Relaxed structures from a DFT study of these cases:
- the step along [1-11] on the (110) surface of MoSi2; C11b structure, unreconstructed, one layer high, from the vicinal (2 1 -1) surface with terraces 5.9 Å wide
- the (2 1 -1) surface of MoSi2; C11b structure, unreconstructed, vicinal to (110)

They can include metastable forms, forms that only their symmetry keeps from distorting, and reference structures, such as a clean host or a free molecule. Many lattices were held, and may come from another functional.

A slab (13 Mo and 24 Si atoms), relaxed in PBEsol:
37
Lattice="4.5153 0 0 -1.1326 6.2825 0 0 0 28.8" pbc="T T F"
Mo 0.016 3.271 6.139
Si 2.266 4.412 6.504
Si 0.013 5.647 6.957
Mo 3.388 0.58 7.451
Si 1.159 1.825 7.77
Si 3.394 3.024 8.299
Mo 1.136 4.256 8.845
Si 3.383 5.476 9.242
Si 2.27 0.406 9.694
Mo 0.006 1.618 10.193
Si 2.255 2.837 10.655
Si 0.004 4.048 11.126
Mo 2.256 5.271 11.608
Si 1.124 0.206 12.054
Si 3.396 1.415 12.52
Mo 1.128 2.634 12.998
Si 3.376 3.856 13.466
Si 1.132 5.063 13.931
Mo 0 0 14.4
Si 2.25 1.22 14.869
Si 0.007 2.427 15.334
Mo 2.255 3.649 15.802
Si -0.013 4.868 16.28
Si 2.258 6.077 16.746
Mo 1.126 1.011 17.192
Si 3.379 2.235 17.674
Si 1.127 3.446 18.145
Mo 3.377 4.665 18.607
Si 1.113 5.876 19.106
Si 0 0.807 19.558
Mo 2.246 2.027 19.955
Si -0.011 3.259 20.501
Si 2.224 4.457 21.03
Mo -0.005 5.703 21.349
Si 3.37 0.636 21.843
Si 1.117 1.871 22.296
Mo 3.367 3.012 22.661

A slab (9 Mo and 16 Si atoms), relaxed in PBEsol:
25
Lattice="4.5153 0 0 -1.1326 6.2825 0 0 0 23.2" pbc="T T F"
Mo 1.148 4.285 6.147
Si 3.401 5.427 6.51
Si 2.28 0.379 6.963
Mo 0.007 1.597 7.453
Si 2.29 2.84 7.783
Si 0.01 4.039 8.308
Mo 2.269 5.271 8.851
Si 1.132 0.208 9.251
Si 3.402 1.421 9.701
Mo 1.137 2.633 10.198
Si 3.383 3.848 10.67
Si 1.126 5.062 11.139
Mo 0 0 11.6
Si 2.256 1.22 12.061
Si 0 2.435 12.53
Mo 2.246 3.65 13.002
Si -0.019 4.862 13.499
Si 2.25 6.075 13.949
Mo 1.114 1.012 14.349
Si 3.373 2.243 14.892
Si 1.092 3.443 15.417
Mo 3.376 4.686 15.747
Si 1.103 5.904 16.237
Si -0.018 0.856 16.69
Mo 2.234 1.998 17.053

A slab (11 Mo and 24 Si atoms), relaxed in PBEsol:
35
Lattice="4.5153 0 0 -1.1326 6.2825 0 0 0 27.9" pbc="T T F"
Si 2.141 4.547 5.896
Si 0.03 5.655 6.511
Mo 3.412 0.59 7.061
Si 1.127 1.822 7.451
Si 3.403 3.021 7.732
Mo 1.148 4.253 8.356
Si 3.396 5.467 8.794
Si 2.288 0.421 9.277
Mo 0.017 1.624 9.781
Si 2.269 2.844 10.182
Si 0.015 4.04 10.664
Mo 2.256 5.265 11.144
Si 1.12 0.206 11.609
Si 3.397 1.415 12.08
Mo 1.133 2.634 12.555
Si 3.377 3.854 13.015
Si 1.137 5.059 13.474
Mo 0 0 13.95
Si 2.246 1.223 14.426
Si 0.005 2.428 14.885
Mo 2.249 3.648 15.345
Si -0.015 4.868 15.82
Si 2.263 6.077 16.291
Mo 1.126 1.018 16.756
Si 3.367 2.243 17.236
Si 1.114 3.438 17.718
Mo 3.365 4.658 18.119
Si 1.095 5.862 18.623
Si -0.013 0.815 19.106
Mo 2.235 2.03 19.544
Si -0.021 3.262 20.168
Si 2.255 4.46 20.449
Mo -0.029 5.692 20.839
Si 3.353 0.627 21.389
Si 1.242 1.736 22.004

A slab (8 Mo and 18 Si atoms), relaxed in PBEsol:
26
Lattice="4.5153 0 0 -1.1326 6.2825 0 0 0 23.7" pbc="T T F"
Si 2.141 3.74 5.902
Si 0.027 4.855 6.521
Mo 2.279 6.068 7.063
Si 1.126 1.018 7.458
Si 3.399 2.217 7.739
Mo 1.143 3.446 8.355
Si 3.39 4.659 8.802
Si 1.152 5.895 9.28
Mo 0.014 0.82 9.783
Si 2.265 2.038 10.192
Si 0.009 3.233 10.673
Mo 2.248 4.455 11.138
Si -0.014 5.678 11.612
Si 3.397 0.605 12.088
Mo 1.135 1.827 12.562
Si 3.373 3.049 13.027
Si 1.118 4.244 13.508
Mo 3.368 5.463 13.917
Si 2.231 0.388 14.42
Si -0.008 1.623 14.898
Mo 2.24 2.837 15.345
Si -0.017 4.066 15.961
Si 2.257 5.264 16.242
Mo 1.104 0.215 16.637
Si 3.356 1.428 17.179
Si 1.242 2.542 17.798

A slab (12 Mo and 24 Si atoms), relaxed in PBEsol:
36
Lattice="4.5153 0 0 -1.1326 6.2825 0 0 0 28.4" pbc="T T F"
Si 3.421 3.996 6.135
Mo 1.186 5.056 6.609
Si 0.002 0.038 6.994
Si 2.297 1.174 7.432
Mo -0.006 2.438 7.912
Si 2.24 3.632 8.312
Si 0.003 4.873 8.822
Mo 2.256 6.083 9.329
Si 1.121 1.015 9.757
Si 3.397 2.225 10.194
Mo 1.123 3.437 10.692
Si 3.374 4.659 11.165
Si 1.133 5.871 11.628
Mo 0.002 0.811 12.106
Si 2.249 2.03 12.558
Si 0.007 3.234 13.026
Mo 2.254 4.456 13.496
Si -0.012 5.679 13.97
Si 3.395 0.604 14.43
Mo 1.129 1.826 14.904
Si 3.375 3.048 15.374
Si 1.134 4.252 15.842
Mo 3.381 5.472 16.294
Si 2.25 0.411 16.772
Si 0.008 1.624 17.235
Mo 2.259 2.845 17.708
Si -0.015 4.057 18.206
Si 2.262 5.268 18.643
Mo 1.127 0.2 19.071
Si 3.38 1.41 19.578
Si 1.143 2.65 20.088
Mo 3.388 3.845 20.488
Si 1.086 5.108 20.968
Si 3.381 6.245 21.406
Mo 2.197 1.227 21.791
Si -0.038 2.286 22.265

A slab (9 Mo and 18 Si atoms), relaxed in PBEsol:
27
Lattice="4.5153 0 0 -1.1326 6.2825 0 0 0 24.2" pbc="T T F"
Si 3.429 3.187 6.147
Mo 1.194 4.253 6.611
Si 3.394 5.515 7.001
Si 2.305 0.369 7.438
Mo 0.003 1.633 7.916
Si 2.247 2.828 8.318
Si 0.01 4.069 8.828
Mo 2.262 5.277 9.331
Si 1.128 0.208 9.767
Si 3.402 1.419 10.199
Mo 1.128 2.632 10.698
Si 3.378 3.854 11.172
Si 1.132 5.063 11.64
Mo 0 0 12.1
Si 2.251 1.22 12.56
Si 0.005 2.429 13.028
Mo 2.255 3.65 13.502
Si -0.019 4.863 14.001
Si 2.255 6.074 14.433
Mo 1.121 1.006 14.869
Si 3.372 2.214 15.372
Si 1.136 3.454 15.882
Mo 3.38 4.649 16.284
Si 1.078 5.913 16.762
Si -0.011 0.767 17.199
Mo 2.189 2.029 17.589
Si -0.046 3.096 18.053
